Relaxed crystal structures

NiSO4·H2O (C2/c), relaxed in r2SCAN+U+rVV10:
{"group": "C2/c", "cell": {"a": 6.748, "b": 7.63, "c": 7.361, "beta": 117.25}, "sites": [["Ni", "4c", 0.25, 0.25, 0], ["H", "8f", 0.0871, 0.0434, 0.703], ["S", "4e", 0, 0.4085, 0.25], ["O", "4e", 0, 0.8808, 0.25], ["O", "8f", 0.0132, 0.2992, 0.0917], ["O", "8f", 0.2019, 0.4776, 0.842]]}

NiCoO2(OH)2 (P1), relaxed in r2SCAN+U+rVV10:
{"group": "P1", "cell": {"a": 2.872, "b": 4.694, "c": 4.985, "alpha": 69.34, "beta": 87.85, "gamma": 86.51}, "sites": [["Ni", "1a", 0, 0, 0], ["Co", "1a", 0.4985, 0.0018, 0.499], ["O", "1a", 0.0277, 0.7845, 0.41], ["O", "1a", 0.4869, 0.782, 0.8976], ["O", "1a", 0.5109, 0.2259, 0.0983], ["O", "1a", 0.9716, 0.2247, 0.5875], ["H", "1a", 0.506, 0.469, 0.0122], ["H", "1a", 0.9892, 0.4642, 0.51]]}

Al(OH)3 (C2/m), no spin, relaxed in r2SCAN+U+rVV10:
{"group": "C2/m", "cell": {"a": 5.139, "b": 8.627, "c": 4.756, "beta": 106}, "sites": [["Al", "4g", 0, 0.1696, 0], ["O", "4i", 0.1872, 0, 0.2399], ["O", "8j", 0.2467, 0.3175, 0.2121], ["H", "4i", 0.3701, 0, 0.2212], ["H", "8j", 0.2374, 0.1355, 0.5998]]}

Al(OH)3 (R3c), no spin, relaxed in r2SCAN+U+rVV10:
{"group": "R3c", "cell": {"a": 5.021, "c": 12.983}, "sites": [["Al", "6a", 0, 0, 0], ["O", "18b", 0.0011, 0.3782, 0.2534], ["H", "18b", 0.0101, 0.4573, 0.9686]]}

Ni(OH)3 (P1), relaxed in r2SCAN+U+rVV10:
{"group": "P1", "cell": {"a": 5.383, "b": 5.349, "c": 5.083, "alpha": 55.76, "beta": 55.31, "gamma": 56.46}, "sites": [["Ni", "1a", 0, 0, 0], ["Ni", "1a", 0.5078, 0.4911, 0.5015], ["O", "1a", 0.1061, 0.3716, 0.7571], ["O", "1a", 0.7811, 0.0764, 0.4081], ["O", "1a", 0.3875, 0.7489, 0.0791], ["O", "1a", 0.8996, 0.6223, 0.2375], ["O", "1a", 0.2207, 0.9073, 0.6004], ["O", "1a", 0.608, 0.2446, 0.935], ["H", "1a", 1.01, 0.5291, 0.063], ["H", "1a", 0.9605, 0.007, 0.4719], ["H", "1a", 0.5361, 0.8614, -0.1223], ["H", "1a", 0.0169, 0.4857, 0.5796], ["H", "1a", 0.3459, 1.0493, 0.4133], ["H", "1a", 0.529, 0.4321, 0.9934]]}
